Relaxed structures from a DFT study of these cases:
- a 2-atom Pd cluster on Cu(111)
- a single Pd adatom on Cu(111)
- a 3-atom Pd cluster on Cu(111)
- a 4-atom Pd cluster on Cu(111)
- a 5-atom Pd cluster on Cu(111)
- a 6-atom Pd cluster on Cu(111)

They can include metastable forms and reference structures, such as a clean host or a free molecule. Learned potentials proposed many of the starting structures, and made any amorphous part.

A slab (Cu64Pd5), relaxed in PBEsol with the first 32 atoms held:
69
Lattice="10.08 0 0 5.04 8.7295 0 0 0 24.7222" pbc="T T F"
Cu 1.26 0.728 2.002
Cu 3.78 0.728 2.002
Cu 6.3 0.728 2.002
Cu 8.82 0.728 2.002
Cu 2.52 2.91 2.002
Cu 5.04 2.91 2.002
Cu 7.56 2.91 2.002
Cu 10.08 2.91 2.002
Cu 3.78 5.093 2.002
Cu 6.3 5.093 2.002
Cu 8.82 5.093 2.002
Cu 11.34 5.093 2.002
Cu 5.04 7.275 2.002
Cu 7.56 7.275 2.002
Cu 10.08 7.275 2.002
Cu 12.6 7.275 2.002
Cu 2.52 1.455 4.06
Cu 5.04 1.455 4.06
Cu 7.56 1.455 4.06
Cu 10.08 1.455 4.06
Cu 3.78 3.637 4.06
Cu 6.3 3.637 4.06
Cu 8.82 3.637 4.06
Cu 11.34 3.637 4.06
Cu 5.04 5.819 4.06
Cu 7.56 5.819 4.06
Cu 10.08 5.819 4.06
Cu 12.6 5.819 4.06
Cu 6.3 8.002 4.06
Cu 8.82 8.002 4.06
Cu 11.34 8.002 4.06
Cu 13.861 8.002 4.06
Cu 5.044 0.015 6.087
Cu 7.55 0.007 6.11
Cu 10.078 0.001 6.12
Cu 1.263 2.174 6.096
Cu 3.776 2.195 6.091
Cu 6.31 2.177 6.144
Cu 8.81 2.188 6.111
Cu 2.52 4.365 6.101
Cu 5.028 4.362 6.091
Cu 7.549 4.354 6.087
Cu 10.089 4.361 6.083
Cu 3.789 6.549 6.096
Cu 6.301 6.548 6.1
Cu 11.348 6.541 6.082
Cu 8.814 6.551 6.063
Cu 7.56 8.728 6.1
Cu 8.822 5.079 8.038
Cu 10.091 7.279 8.037
Cu 8.816 0.73 8.149
Cu 3.773 0.791 8.111
Cu 5.037 2.912 8.147
Cu 10.096 2.85 8.124
Cu 6.243 5.066 8.111
Cu 11.369 5.076 8.148
Cu 7.534 7.29 8.138
Cu 12.66 7.29 8.123
Cu 1.274 0.72 8.166
Cu 6.289 0.708 8.239
Cu 2.514 2.916 8.157
Cu 7.571 2.928 8.238
Cu 3.772 5.095 8.157
Cu 5.053 7.266 8.166
Pd 9.945 4.34 10.109
Pd 7.594 5.695 10.091
Pd 11.294 6.679 10.108
Pd 8.945 8.037 10.091
Pd 9.434 6.194 11.886

A slab (Cu64Pd6), relaxed in r2SCAN+rVV10 with the first 32 atoms held:
70
Lattice="10.0709 0 0 5.0354 8.7217 0 0 0 24.7" pbc="T T F"
Cu 1.259 0.727 2
Cu 3.777 0.727 2
Cu 6.294 0.727 2
Cu 8.812 0.727 2
Cu 2.518 2.907 2
Cu 5.035 2.907 2
Cu 7.553 2.907 2
Cu 10.071 2.907 2
Cu 3.777 5.088 2
Cu 6.294 5.088 2
Cu 8.812 5.088 2
Cu 11.33 5.088 2
Cu 5.035 7.268 2
Cu 7.553 7.268 2
Cu 10.071 7.268 2
Cu 12.589 7.268 2
Cu 2.518 1.454 4.056
Cu 5.035 1.454 4.056
Cu 7.553 1.454 4.056
Cu 10.071 1.454 4.056
Cu 3.777 3.634 4.056
Cu 6.294 3.634 4.056
Cu 8.812 3.634 4.056
Cu 11.33 3.634 4.056
Cu 5.035 5.814 4.056
Cu 7.553 5.814 4.056
Cu 10.071 5.814 4.056
Cu 12.589 5.814 4.056
Cu 6.294 7.995 4.056
Cu 8.812 7.995 4.056
Cu 11.33 7.995 4.056
Cu 13.848 7.995 4.056
Cu 6.296 6.542 6.046
Cu 0.008 0.009 6.081
Cu 2.512 0.009 6.083
Cu 5.04 0.003 6.093
Cu 7.55 0.002 6.092
Cu 1.26 2.177 6.14
Cu 3.775 2.183 6.098
Cu 6.295 2.176 6.092
Cu 8.815 2.182 6.097
Cu 2.522 4.363 6.139
Cu 5.026 4.362 6.082
Cu 7.565 4.363 6.081
Cu 10.069 4.363 6.14
Cu 3.773 6.532 6.082
Cu 8.818 6.532 6.083
Cu 11.331 6.539 6.098
Cu 3.725 0.734 8.111
Cu 6.296 0.728 8.143
Cu 8.867 0.732 8.108
Cu 5.005 2.952 8.112
Cu 7.585 2.952 8.108
Cu 6.295 5.134 8.065
Cu 5.076 7.245 8.064
Cu 7.516 7.246 8.066
Cu 10.051 7.22 8.111
Cu 12.613 7.219 8.111
Cu 1.26 0.705 8.22
Cu 2.514 2.91 8.191
Cu 10.074 2.909 8.193
Cu 3.795 5.098 8.215
Cu 8.794 5.099 8.22
Cu 11.33 5.083 8.191
Pd 6.3 3.827 10.117
Pd 8.65 7.9 10.118
Pd 14.019 7.902 10.116
Pd 4.919 1.526 10.169
Pd 7.681 1.527 10.167
Pd 11.335 7.856 10.169

A slab (Cu64Pd6), relaxed in r2SCAN+rVV10 with the first 32 atoms held:
70
Lattice="10.0709 0 0 5.0354 8.7217 0 0 0 24.7" pbc="T T F"
Cu 1.259 0.727 2
Cu 3.777 0.727 2
Cu 6.294 0.727 2
Cu 8.812 0.727 2
Cu 2.518 2.907 2
Cu 5.035 2.907 2
Cu 7.553 2.907 2
Cu 10.071 2.907 2
Cu 3.777 5.088 2
Cu 6.294 5.088 2
Cu 8.812 5.088 2
Cu 11.33 5.088 2
Cu 5.035 7.268 2
Cu 7.553 7.268 2
Cu 10.071 7.268 2
Cu 12.589 7.268 2
Cu 2.518 1.454 4.056
Cu 5.035 1.454 4.056
Cu 7.553 1.454 4.056
Cu 10.071 1.454 4.056
Cu 3.777 3.634 4.056
Cu 6.294 3.634 4.056
Cu 8.812 3.634 4.056
Cu 11.33 3.634 4.056
Cu 5.035 5.814 4.056
Cu 7.553 5.814 4.056
Cu 10.071 5.814 4.056
Cu 12.589 5.814 4.056
Cu 6.294 7.995 4.056
Cu 8.812 7.995 4.056
Cu 11.33 7.995 4.056
Cu 13.848 7.995 4.056
Cu 2.519 0 6.084
Cu 10.069 0 6.084
Cu 1.259 2.18 6.094
Cu 3.777 2.184 6.087
Cu 6.294 2.18 6.1
Cu 8.81 2.183 6.085
Cu 5.031 4.357 6.086
Cu 7.554 4.357 6.086
Cu 10.082 4.368 6.127
Cu 12.573 4.368 6.128
Cu 6.293 6.539 6.084
Cu 8.811 6.541 6.094
Cu 11.328 6.525 6.127
Cu 13.846 6.54 6.093
Cu 10.074 8.72 6.086
Cu 12.584 8.72 6.085
Cu 1.258 0.707 8.128
Cu 3.731 0.7 8.11
Cu 6.295 0.695 8.125
Cu 8.856 0.7 8.108
Cu 2.485 2.876 8.138
Cu 5.009 2.924 8.125
Cu 7.582 2.923 8.125
Cu 10.104 2.874 8.134
Cu 3.784 5.131 8.134
Cu 6.292 5.139 8.109
Cu 8.799 5.131 8.136
Cu 5.05 7.276 8.128
Cu 7.535 7.277 8.128
Cu 10.027 7.255 8.137
Cu 12.63 7.254 8.135
Cu 11.326 5.086 8.349
Pd 4.921 1.387 10.159
Pd 7.673 1.385 10.159
Pd 3.577 3.755 10.158
Pd 6.299 3.77 10.159
Pd 9.023 3.752 10.157
Pd 11.331 7.758 10.158

A slab (Cu64Pd6), relaxed in r2SCAN+rVV10 with the first 32 atoms held:
70
Lattice="10.0709 0 0 5.0354 8.7217 0 0 0 24.7" pbc="T T F"
Cu 1.259 0.727 2
Cu 3.777 0.727 2
Cu 6.294 0.727 2
Cu 8.812 0.727 2
Cu 2.518 2.907 2
Cu 5.035 2.907 2
Cu 7.553 2.907 2
Cu 10.071 2.907 2
Cu 3.777 5.088 2
Cu 6.294 5.088 2
Cu 8.812 5.088 2
Cu 11.33 5.088 2
Cu 5.035 7.268 2
Cu 7.553 7.268 2
Cu 10.071 7.268 2
Cu 12.589 7.268 2
Cu 2.518 1.454 4.056
Cu 5.035 1.454 4.056
Cu 7.553 1.454 4.056
Cu 10.071 1.454 4.056
Cu 3.777 3.634 4.056
Cu 6.294 3.634 4.056
Cu 8.812 3.634 4.056
Cu 11.33 3.634 4.056
Cu 5.035 5.814 4.056
Cu 7.553 5.814 4.056
Cu 10.071 5.814 4.056
Cu 12.589 5.814 4.056
Cu 6.294 7.995 4.056
Cu 8.812 7.995 4.056
Cu 11.33 7.995 4.056
Cu 13.848 7.995 4.056
Cu 10.104 4.38 6.037
Cu 0.007 0.003 6.107
Cu 5.027 -0.001 6.087
Cu 7.567 0.004 6.09
Cu 1.284 2.174 6.083
Cu 3.772 2.172 6.087
Cu 6.324 2.197 6.096
Cu 8.806 2.196 6.098
Cu 7.564 4.347 6.099
Cu 2.551 4.355 6.104
Cu 5.046 4.37 6.09
Cu 3.783 6.545 6.15
Cu 6.301 6.544 6.107
Cu 8.82 6.565 6.083
Cu 11.342 6.572 6.104
Cu 7.548 8.717 6.099
Cu 10.117 2.962 8.007
Cu 8.883 5.1 8.008
Cu 3.753 0.713 8.145
Cu 6.223 0.704 8.058
Cu 8.817 0.712 8.119
Cu 4.978 2.857 8.056
Cu 6.284 5.096 8.12
Cu 11.45 5.157 8.078
Cu 1.281 0.72 8.166
Cu 2.503 2.911 8.231
Cu 3.827 5.073 8.216
Cu 5.059 7.28 8.201
Cu 7.56 7.288 8.167
Cu 10.068 7.254 8.23
Cu 12.602 7.319 8.217
Cu 7.607 2.937 8.335
Pd 10.197 4.431 10.041
Pd 7.36 1.119 10.145
Pd 10.013 1.704 10.091
Pd 5.912 3.624 10.145
Pd 7.74 5.633 10.092
Pd 8.232 3.295 11.366

A slab (Cu64Pd6), relaxed in RPBE with the first 32 atoms held:
70
Lattice="10.3891 0 0 5.1946 8.9972 0 0 0 25.4805" pbc="T T F"
Cu 1.299 0.75 2.063
Cu 3.896 0.75 2.063
Cu 6.493 0.75 2.063
Cu 9.091 0.75 2.063
Cu 2.598 2.999 2.063
Cu 5.194 2.999 2.063
Cu 7.792 2.999 2.063
Cu 10.389 2.999 2.063
Cu 3.896 5.249 2.063
Cu 6.493 5.249 2.063
Cu 9.091 5.249 2.063
Cu 11.688 5.249 2.063
Cu 5.194 7.498 2.063
Cu 7.792 7.498 2.063
Cu 10.389 7.498 2.063
Cu 12.987 7.498 2.063
Cu 2.598 1.5 4.184
Cu 5.194 1.5 4.184
Cu 7.792 1.5 4.184
Cu 10.389 1.5 4.184
Cu 3.896 3.749 4.184
Cu 6.493 3.749 4.184
Cu 9.091 3.749 4.184
Cu 11.688 3.749 4.184
Cu 5.194 5.998 4.184
Cu 7.792 5.998 4.184
Cu 10.389 5.998 4.184
Cu 12.987 5.998 4.184
Cu 6.493 8.248 4.184
Cu 9.091 8.248 4.184
Cu 11.688 8.248 4.184
Cu 14.286 8.248 4.184
Cu 6.494 6.748 6.242
Cu 0.004 0.008 6.269
Cu 2.594 0.008 6.27
Cu 5.2 0.003 6.283
Cu 7.787 0.003 6.282
Cu 1.299 2.245 6.317
Cu 3.897 2.249 6.287
Cu 6.493 2.244 6.283
Cu 9.09 2.249 6.287
Cu 2.601 4.501 6.316
Cu 5.186 4.498 6.27
Cu 7.801 4.498 6.269
Cu 10.386 4.501 6.317
Cu 9.096 6.741 6.27
Cu 11.688 6.749 6.287
Cu 14.28 6.741 6.269
Cu 6.493 5.289 8.324
Cu 5.23 7.477 8.324
Cu 7.757 7.478 8.324
Cu 1.299 0.731 8.447
Cu 3.842 0.757 8.369
Cu 6.494 0.75 8.399
Cu 9.145 0.756 8.367
Cu 2.59 3.003 8.423
Cu 5.161 3.043 8.369
Cu 7.825 3.043 8.367
Cu 10.396 3.003 8.424
Cu 11.688 5.24 8.423
Cu 3.912 5.258 8.446
Cu 9.074 5.258 8.447
Cu 10.368 7.447 8.369
Cu 13.008 7.447 8.368
Pd 6.495 3.911 10.426
Pd 8.952 8.167 10.427
Pd 14.427 8.168 10.426
Pd 5.085 1.564 10.476
Pd 7.905 1.565 10.475
Pd 11.689 8.12 10.476

A slab (Cu64Pd6), relaxed in PBEsol with the first 32 atoms held:
70
Lattice="10.08 0 0 5.04 8.7295 0 0 0 24.7222" pbc="T T F"
Cu 1.26 0.728 2.002
Cu 3.78 0.728 2.002
Cu 6.3 0.728 2.002
Cu 8.82 0.728 2.002
Cu 2.52 2.91 2.002
Cu 5.04 2.91 2.002
Cu 7.56 2.91 2.002
Cu 10.08 2.91 2.002
Cu 3.78 5.093 2.002
Cu 6.3 5.093 2.002
Cu 8.82 5.093 2.002
Cu 11.34 5.093 2.002
Cu 5.04 7.275 2.002
Cu 7.56 7.275 2.002
Cu 10.08 7.275 2.002
Cu 12.6 7.275 2.002
Cu 2.52 1.455 4.06
Cu 5.04 1.455 4.06
Cu 7.56 1.455 4.06
Cu 10.08 1.455 4.06
Cu 3.78 3.637 4.06
Cu 6.3 3.637 4.06
Cu 8.82 3.637 4.06
Cu 11.34 3.637 4.06
Cu 5.04 5.819 4.06
Cu 7.56 5.819 4.06
Cu 10.08 5.819 4.06
Cu 12.6 5.819 4.06
Cu 6.3 8.002 4.06
Cu 8.82 8.002 4.06
Cu 11.34 8.002 4.06
Cu 13.861 8.002 4.06
Cu 0.008 0.008 6.088
Cu 2.514 0.008 6.089
Cu 5.043 0.002 6.096
Cu 7.557 0.002 6.096
Cu 1.26 2.179 6.145
Cu 3.778 2.184 6.102
Cu 6.3 2.179 6.096
Cu 8.823 2.184 6.101
Cu 2.523 4.367 6.144
Cu 5.03 4.367 6.088
Cu 7.571 4.367 6.088
Cu 10.077 4.367 6.145
Cu 3.777 6.537 6.088
Cu 6.301 6.548 6.056
Cu 8.824 6.537 6.089
Cu 11.34 6.544 6.102
Cu 3.727 0.735 8.116
Cu 6.301 0.728 8.141
Cu 8.874 0.734 8.113
Cu 5.007 2.953 8.116
Cu 7.593 2.953 8.113
Cu 6.3 5.136 8.079
Cu 10.061 7.225 8.115
Cu 12.622 7.224 8.115
Cu 5.078 7.253 8.078
Cu 7.524 7.253 8.08
Cu 1.26 0.706 8.226
Cu 2.516 2.912 8.195
Cu 10.084 2.912 8.196
Cu 3.798 5.103 8.223
Cu 8.802 5.103 8.226
Cu 11.34 5.087 8.195
Pd 6.304 3.8 10.118
Pd 8.683 7.922 10.118
Pd 14.003 7.923 10.118
Pd 4.936 1.518 10.168
Pd 7.671 1.518 10.166
Pd 11.343 7.879 10.167

A slab (Cu64Pd6), relaxed in RPBE with the first 32 atoms held:
70
Lattice="10.3891 0 0 5.1946 8.9972 0 0 0 25.4805" pbc="T T F"
Cu 1.299 0.75 2.063
Cu 3.896 0.75 2.063
Cu 6.493 0.75 2.063
Cu 9.091 0.75 2.063
Cu 2.598 2.999 2.063
Cu 5.194 2.999 2.063
Cu 7.792 2.999 2.063
Cu 10.389 2.999 2.063
Cu 3.896 5.249 2.063
Cu 6.493 5.249 2.063
Cu 9.091 5.249 2.063
Cu 11.688 5.249 2.063
Cu 5.194 7.498 2.063
Cu 7.792 7.498 2.063
Cu 10.389 7.498 2.063
Cu 12.987 7.498 2.063
Cu 2.598 1.5 4.184
Cu 5.194 1.5 4.184
Cu 7.792 1.5 4.184
Cu 10.389 1.5 4.184
Cu 3.896 3.749 4.184
Cu 6.493 3.749 4.184
Cu 9.091 3.749 4.184
Cu 11.688 3.749 4.184
Cu 5.194 5.998 4.184
Cu 7.792 5.998 4.184
Cu 10.389 5.998 4.184
Cu 12.987 5.998 4.184
Cu 6.493 8.248 4.184
Cu 9.091 8.248 4.184
Cu 11.688 8.248 4.184
Cu 14.286 8.248 4.184
Cu 10.409 4.51 6.223
Cu 7.795 0.001 6.276
Cu 10.382 0.001 6.295
Cu 1.314 2.235 6.265
Cu 3.886 2.239 6.274
Cu 6.514 2.262 6.285
Cu 9.073 2.26 6.29
Cu 2.615 4.488 6.287
Cu 5.197 4.501 6.276
Cu 7.792 4.478 6.29
Cu 6.491 6.742 6.295
Cu 14.28 6.745 6.323
Cu 9.086 6.769 6.265
Cu 11.687 6.769 6.287
Cu 7.771 8.985 6.29
Cu 10.375 8.994 6.273
Cu 6.419 0.722 8.314
Cu 5.132 2.949 8.313
Cu 10.436 3.048 8.252
Cu 9.157 5.265 8.252
Cu 11.791 5.308 8.336
Cu 1.301 0.741 8.427
Cu 3.862 0.73 8.378
Cu 9.075 0.728 8.381
Cu 3.93 5.231 8.441
Cu 6.466 5.246 8.382
Cu 5.205 7.503 8.428
Cu 7.785 7.503 8.427
Cu 12.988 7.536 8.442
Cu 2.579 2.995 8.459
Cu 10.377 7.484 8.459
Cu 7.855 3.035 8.607
Pd 10.469 4.544 10.343
Pd 10.282 1.77 10.399
Pd 7.973 5.768 10.399
Pd 7.577 1.193 10.467
Pd 6.122 3.713 10.467
Pd 8.484 3.398 11.766

A slab (Cu64Pd6), relaxed in PBEsol with the first 32 atoms held:
70
Lattice="10.08 0 0 5.04 8.7295 0 0 0 24.7222" pbc="T T F"
Cu 1.26 0.728 2.002
Cu 3.78 0.728 2.002
Cu 6.3 0.728 2.002
Cu 8.82 0.728 2.002
Cu 2.52 2.91 2.002
Cu 5.04 2.91 2.002
Cu 7.56 2.91 2.002
Cu 10.08 2.91 2.002
Cu 3.78 5.093 2.002
Cu 6.3 5.093 2.002
Cu 8.82 5.093 2.002
Cu 11.34 5.093 2.002
Cu 5.04 7.275 2.002
Cu 7.56 7.275 2.002
Cu 10.08 7.275 2.002
Cu 12.6 7.275 2.002
Cu 2.52 1.455 4.06
Cu 5.04 1.455 4.06
Cu 7.56 1.455 4.06
Cu 10.08 1.455 4.06
Cu 3.78 3.637 4.06
Cu 6.3 3.637 4.06
Cu 8.82 3.637 4.06
Cu 11.34 3.637 4.06
Cu 5.04 5.819 4.06
Cu 7.56 5.819 4.06
Cu 10.08 5.819 4.06
Cu 12.6 5.819 4.06
Cu 6.3 8.002 4.06
Cu 8.82 8.002 4.06
Cu 11.34 8.002 4.06
Cu 13.861 8.002 4.06
Cu 10.105 4.379 6.035
Cu 1.275 2.164 6.084
Cu 3.762 2.167 6.093
Cu 6.316 2.192 6.103
Cu 8.8 2.19 6.1
Cu 7.556 4.344 6.101
Cu 2.539 4.35 6.111
Cu 5.036 4.365 6.095
Cu 6.292 6.543 6.112
Cu 8.812 6.569 6.084
Cu 11.337 6.571 6.11
Cu 7.538 8.717 6.109
Cu 10.058 8.722 6.093
Cu 12.598 8.726 6.095
Cu 15.113 8.725 6.112
Cu 13.849 6.542 6.154
Cu 10.123 2.961 7.995
Cu 8.886 5.104 7.996
Cu 3.741 0.706 8.144
Cu 6.215 0.697 8.068
Cu 8.809 0.704 8.123
Cu 4.97 2.853 8.068
Cu 6.273 5.093 8.124
Cu 11.452 5.157 8.091
Cu 1.263 0.717 8.182
Cu 2.492 2.908 8.242
Cu 3.82 5.069 8.22
Cu 5.05 7.281 8.2
Cu 7.553 7.282 8.183
Cu 10.064 7.253 8.241
Cu 12.6 7.322 8.22
Cu 7.62 2.944 8.339
Pd 10.165 4.413 10.034
Pd 7.356 1.153 10.146
Pd 9.977 1.728 10.085
Pd 5.939 3.605 10.147
Pd 7.745 5.59 10.086
Pd 8.231 3.294 11.39
